Relaxed structures from a DFT study of these cases:
- MoO2Br2 adsorbed on hydroxylated monoclinic ZrO2(-111), with 4.5 bridging OH per nm²
- the reaction MoO2Br2 → MoO2Br* + Br* on hydroxylated monoclinic ZrO2(-111), with 4.5 bridging OH per nm²
- the reaction O-H* + MoO2Br2 → O-MoO2Br* + HBr on hydroxylated monoclinic ZrO2(-111), with 4.5 bridging OH per nm²

They can include metastable forms and reference structures, such as a clean host or a free molecule. Learned potentials proposed many of the starting structures, and made any amorphous part.

A slab (BrH11MoO80Zr36), relaxed in r2SCAN+rVV10 with the first 45 atoms held:
129
Lattice="11.9703 0 0 -4.9808 11.1149 0 0 0 30" pbc="T T F"
H 0.136 2.003 6.001
H 6.455 5.707 6.001
H 0.808 9.414 6
H 7.439 2.711 6.131
H 1.79 6.416 6.131
H -3.862 10.115 6.135
O -0.314 2.757 6.399
O 6.005 6.461 6.4
O 0.357 10.167 6.4
O 7.946 3.331 6.665
O 2.297 7.037 6.664
O -3.355 10.739 6.665
O 10.665 0.424 7.316
O 5.014 4.129 7.315
O -0.636 7.834 7.316
O 4.149 0.677 7.63
O 8.146 0.699 7.563
Zr 9.684 2.355 7.648
O -1.501 4.382 7.631
O 2.496 4.404 7.561
Zr 4.033 6.059 7.648
O -3.155 8.109 7.562
O 4.819 8.087 7.63
Zr -1.617 9.764 7.648
Zr 3.741 2.632 8.046
Zr -1.91 6.337 8.046
Zr 4.411 10.042 8.046
Zr 6.226 0.108 8.101
Zr 0.575 3.813 8.1
Zr 6.894 7.518 8.101
O 1.751 2.014 8.175
O 8.07 5.719 8.178
O 2.42 9.424 8.178
Zr 0.501 0.4 8.405
Zr 6.821 4.106 8.405
Zr 1.17 7.811 8.405
O 5.89 2.14 8.743
O 0.24 5.845 8.743
O 6.559 9.55 8.743
O -0.659 2.231 9.026
O 5.661 5.936 9.027
O 0.01 9.641 9.027
O 8.57 3.07 9.241
O 2.919 6.775 9.241
O -2.731 10.48 9.241
O 3.795 3.008 9.981
O -1.86 6.702 9.992
O 4.473 10.424 9.992
O 6.69 0.193 10.318
O 1.023 3.904 10.312
O 7.353 7.597 10.329
O 0.237 0.314 10.545
O 6.571 4.02 10.545
O 0.91 7.724 10.544
Zr 5.554 2.027 10.835
Zr -0.091 5.74 10.844
Zr 6.224 9.445 10.87
O 4.249 0.467 11.026
O -1.407 4.169 11.045
O 4.919 7.873 11.026
Zr -0.275 2.334 11.167
Zr 6.039 6.04 11.174
Zr 0.39 9.747 11.168
Zr 8.626 3.556 11.277
Zr 2.969 7.263 11.258
Zr -2.682 10.96 11.252
O 9.743 1.732 11.449
O 4.085 5.44 11.395
O -1.566 9.129 11.399
Zr 8.451 0.135 11.591
Zr 2.775 3.875 11.57
Zr -2.879 7.564 11.592
O 1.791 1.875 11.854
O 8.095 5.562 11.913
O 2.454 9.285 11.884
O 7.295 1.987 12.105
O 1.646 5.703 12.106
O -3.996 9.403 12.11
O 4.564 2.95 12.415
O -1.105 6.6 12.448
O 5.214 10.291 12.472
O -0.204 2.827 13.191
O 6.078 6.485 13.211
O 0.423 10.171 13.184
O 3.325 7.351 13.388
O -2.309 11.068 13.383
O 8.934 3.653 13.493
O 8.125 0.043 13.699
O 2.449 3.75 13.663
O -3.221 7.455 13.692
Zr 1.548 1.763 14.003
Zr 2.174 9.182 14.026
Zr 7.822 5.477 14.066
O 0.24 0.181 14.214
Zr 7.645 2.029 14.251
Zr 2.142 5.798 14.317
O 0.936 7.589 14.314
Zr -3.564 9.496 14.318
Zr 4.558 3.252 14.368
Zr -1.069 6.992 14.385
O 6.593 3.842 14.479
Zr 5.271 10.661 14.485
O 5.706 1.429 14.566
Zr -1.215 3.662 14.777
O 0.192 5.22 14.82
O 4.173 5.224 14.773
Zr 4.959 7.247 14.8
O -1.482 8.928 14.796
O 6.485 8.906 14.82
Zr -0.702 10.949 14.773
O 9.734 1.668 14.889
O 3.301 1.774 15.141
O -2.337 5.476 15.124
O 3.979 9.139 15.089
O 0.504 2.57 15.669
O 1.075 10.055 15.743
O 6.689 6.31 15.767
O 3.023 6.835 16.035
O -2.699 10.551 16.006
H 1.598 10.72 16.213
H 1.807 0.161 16.427
O 7.741 1.515 16.43
H 7.187 6.821 16.413
H 2.579 7.584 16.448
H 0.894 2.91 16.477
O 10.333 0.109 16.739
O 10.15 3.19 16.843
Mo 9.418 1.58 17.008
Br 9.099 1.493 19.418
